Relaxed structures from a DFT study of Y on Al's site at the 1/2⟨110⟩ edge dislocation in Al (Fm-3m)

They can include metastable forms and reference structures, such as a clean host or a free molecule. Learned potentials proposed many of the starting structures, and made any amorphous part.

The defect in the perfect supercell (Al287Y), relaxed in PBEsol with the first 48 atoms held:
288
Lattice="22.7141 0 0 11.357 20.8642 0 0 0 9.8355" pbc="T T T"
Al 5.679 6.955 0
Al 8.518 6.955 0
Al 11.357 6.955 0
Al 14.196 6.955 0
Al 9.937 2.318 0.82
Al 18.455 9.273 0.82
Al 21.294 9.273 0.82
Al 24.134 9.273 0.82
Al 21.294 16.228 0.82
Al 8.518 4.637 1.639
Al 11.357 4.637 1.639
Al 19.875 11.591 1.639
Al 22.714 11.591 1.639
Al 9.937 0 2.459
Al 7.098 6.955 2.459
Al 9.937 6.955 2.459
Al 12.777 6.955 2.459
Al 21.294 13.91 2.459
Al 17.036 9.273 3.279
Al 19.875 9.273 3.279
Al 22.714 9.273 3.279
Al 25.553 9.273 3.279
Al 9.937 4.637 4.098
Al 21.294 11.591 4.098
Al 5.679 6.955 4.918
Al 8.518 6.955 4.918
Al 11.357 6.955 4.918
Al 14.196 6.955 4.918
Al 9.937 2.318 5.737
Al 18.455 9.273 5.737
Al 21.294 9.273 5.737
Al 24.134 9.273 5.737
Al 21.294 16.228 5.737
Al 8.518 4.637 6.557
Al 11.357 4.637 6.557
Al 19.875 11.591 6.557
Al 22.714 11.591 6.557
Al 9.937 0 7.377
Al 7.098 6.955 7.377
Al 9.937 6.955 7.377
Al 12.777 6.955 7.377
Al 21.294 13.91 7.377
Al 17.036 9.273 8.196
Al 19.875 9.273 8.196
Al 22.714 9.273 8.196
Al 25.553 9.273 8.196
Al 9.937 4.637 9.016
Al 21.294 11.591 9.016
Al 2.87 0.018 0
Al 8.521 0.002 -0.001
Al 11.352 0.004 0.002
Al 14.181 0.004 -0.001
Al 17.003 0.018 0.002
Al 0.049 0.079 0.034
Al 19.826 0.083 0.029
Al 17.033 6.96 0.001
Al 19.877 6.96 0.001
Al 22.716 6.958 0
Al 8.502 13.875 0.004
Al 11.371 13.875 0.004
Al 14.21 13.896 0.004
Al 22.711 13.908 0
Al 25.542 13.904 0.003
Al 28.376 13.898 0.006
Al 1.435 2.343 0.83
Al 4.267 2.329 0.821
Al 7.101 2.319 0.82
Al 12.771 2.319 0.822
Al 15.609 2.326 0.822
Al 18.441 2.347 0.828
Al 21.297 2.349 0.839
Al 7.097 9.266 0.823
Al 9.936 9.271 0.82
Al 12.777 9.267 0.823
Al 15.616 9.271 0.821
Al 26.973 9.271 0.819
Al 12.782 16.223 0.821
Al 15.632 16.216 0.821
Al 18.464 16.228 0.819
Al 24.125 16.228 0.82
Al 26.953 16.215 0.823
Al 29.803 16.217 0.818
Al 9.936 16.139 0.868
Al 2.847 4.649 1.643
Al 5.684 4.642 1.641
Al 14.189 4.643 1.638
Al 17.028 4.65 1.642
Al 19.871 4.649 1.642
Al 22.718 4.646 1.642
Al 8.515 11.579 1.639
Al 11.357 11.578 1.642
Al 14.2 11.583 1.642
Al 17.041 11.585 1.641
Al 25.548 11.585 1.64
Al 28.387 11.581 1.641
Al 14.234 18.537 1.646
Al 17.051 18.543 1.635
Al 19.88 18.547 1.641
Al 22.707 18.546 1.64
Al 25.537 18.547 1.638
Al 28.355 18.54 1.644
Al 11.412 18.547 1.717
Al 31.177 18.542 1.72
Al 1.441 0.019 2.477
Al 4.271 0.005 2.459
Al 12.771 0.002 2.459
Al 15.603 0.005 2.459
Al 18.435 0.02 2.476
Al 21.298 0.003 2.456
Al 4.262 6.959 2.46
Al 15.614 6.957 2.461
Al 18.457 6.962 2.46
Al 21.294 6.962 2.457
Al 24.136 6.962 2.458
Al 9.937 13.875 2.464
Al 12.787 13.893 2.456
Al 15.63 13.897 2.46
Al 18.464 13.907 2.461
Al 24.125 13.908 2.462
Al 26.958 13.899 2.463
Al 29.796 13.892 2.458
Al 18.459 20.861 2.455
Al 2.85 2.333 3.28
Al 5.685 2.324 3.277
Al 8.522 2.317 3.278
Al 11.353 2.32 3.276
Al 14.187 2.324 3.275
Al 17.024 2.333 3.277
Al 19.874 2.336 3.287
Al 22.716 2.338 3.292
Al 5.678 9.269 3.278
Al 8.515 9.267 3.281
Al 11.358 9.267 3.281
Al 14.197 9.269 3.28
Al 11.371 16.2 3.284
Al 14.214 16.215 3.276
Al 17.046 16.223 3.281
Al 19.878 16.229 3.278
Al 22.71 16.226 3.28
Al 25.544 16.224 3.28
Al 28.374 16.216 3.279
Al 31.217 16.198 3.289
Al 4.265 4.644 4.098
Al 7.103 4.637 4.099
Al 12.771 4.639 4.098
Al 15.609 4.646 4.098
Al 18.455 4.644 4.098
Al 24.137 4.645 4.1
Al 21.296 4.655 4.096
Al 7.094 11.582 4.097
Al 9.935 11.573 4.101
Al 12.777 11.584 4.098
Al 15.622 11.582 4.098
Al 18.461 11.589 4.098
Al 24.129 11.591 4.097
Al 26.966 11.584 4.098
Al 12.812 18.546 4.095
Al 15.63 18.541 4.096
Al 18.463 18.547 4.097
Al 21.294 18.546 4.098
Al 24.125 18.545 4.1
Al 29.777 18.546 4.102
Al 32.651 18.546 4.098
Al 26.958 18.551 4.1
Al 0.014 0.03 4.907
Al 2.857 0.011 4.917
Al 5.687 0.004 4.917
Al 8.521 0.002 4.916
Al 11.353 -0.001 4.918
Al 14.185 0.005 4.915
Al 17.017 0.013 4.921
Al 19.86 0.028 4.912
Al 17.034 6.959 4.916
Al 19.874 6.961 4.915
Al 22.716 6.961 4.915
Al 25.554 6.959 4.919
Al 8.515 13.89 4.904
Al 11.357 13.892 4.909
Al 14.207 13.895 4.919
Al 17.044 13.904 4.921
Al 19.878 13.908 4.92
Al 22.709 13.911 4.918
Al 25.546 13.904 4.919
Al 28.381 13.895 4.917
Al 1.435 2.336 5.739
Al 4.273 2.329 5.734
Al 7.106 2.32 5.735
Al 12.767 2.321 5.735
Al 15.602 2.331 5.737
Al 18.444 2.334 5.74
Al 21.295 2.353 5.733
Al 7.095 9.266 5.738
Al 9.938 9.266 5.74
Al 12.775 9.266 5.736
Al 15.617 9.271 5.735
Al 26.97 9.269 5.736
Al 9.933 16.225 5.74
Al 12.796 16.208 5.72
Al 15.627 16.223 5.737
Al 18.46 16.226 5.737
Al 24.129 16.231 5.741
Al 26.961 16.223 5.737
Al 29.79 16.209 5.72
Al 11.41 18.549 6.476
Al 31.177 18.545 6.48
Al 2.844 4.647 6.556
Al 5.684 4.643 6.557
Al 14.19 4.643 6.556
Al 17.031 4.645 6.554
Al 19.874 4.649 6.554
Al 22.716 4.649 6.557
Al 8.513 11.582 6.555
Al 11.36 11.579 6.554
Al 14.203 11.578 6.554
Al 17.043 11.585 6.558
Al 25.548 11.586 6.556
Al 28.385 11.579 6.553
Al 17.051 18.546 6.558
Al 19.881 18.546 6.556
Al 22.708 18.545 6.556
Al 25.538 18.549 6.561
Al 14.233 18.553 6.552
Al 28.355 18.555 6.551
Al 21.294 0.089 7.329
Al 1.427 0.011 7.378
Al 4.278 0.013 7.373
Al 7.106 0 7.376
Al 12.767 0 7.377
Al 15.599 0.012 7.375
Al 18.449 0.004 7.376
Al 4.259 6.957 7.378
Al 15.616 6.957 7.376
Al 18.455 6.961 7.373
Al 21.296 6.957 7.376
Al 24.135 6.962 7.374
Al 9.934 13.879 7.357
Al 12.791 13.881 7.368
Al 15.623 13.902 7.375
Al 18.461 13.909 7.374
Al 24.13 13.909 7.376
Al 26.964 13.899 7.375
Al 29.796 13.885 7.367
Al 2.855 2.33 8.191
Al 5.69 2.324 8.194
Al 8.52 2.32 8.197
Al 11.353 2.319 8.198
Al 14.186 2.327 8.198
Al 17.022 2.332 8.193
Al 19.86 2.353 8.192
Al 22.729 2.353 8.192
Al 5.677 9.268 8.198
Al 8.516 9.271 8.197
Al 11.355 9.268 8.195
Al 14.199 9.268 8.196
Al 11.406 16.145 8.167
Al 31.182 16.149 8.163
Al 14.228 16.21 8.195
Al 17.05 16.224 8.197
Al 19.88 16.224 8.195
Al 22.71 16.226 8.197
Al 25.538 16.227 8.201
Al 28.361 16.21 8.196
Al 4.265 4.641 9.017
Al 7.101 4.638 9.018
Al 12.774 4.638 9.016
Al 15.61 4.642 9.015
Al 18.449 4.648 9.019
Al 21.296 4.648 9.018
Al 24.139 4.646 9.017
Al 7.092 11.582 9.015
Al 9.936 11.581 9.014
Al 12.782 11.58 9.013
Al 15.621 11.586 9.017
Al 18.458 11.589 9.016
Al 24.13 11.59 9.014
Al 26.966 11.587 9.015
Al 12.878 18.548 9.022
Al 15.652 18.547 9.016
Al 18.471 18.545 9.014
Al 21.294 18.546 9.016
Al 24.117 18.547 9.018
Al 26.937 18.546 9.016
Al 29.711 18.543 9.011
Y 32.652 18.546 9.016
Al 5.693 0.001 9.83
Al 25.555 6.96 9.834
Al 17.045 13.901 9.834
Al 19.878 13.909 9.834
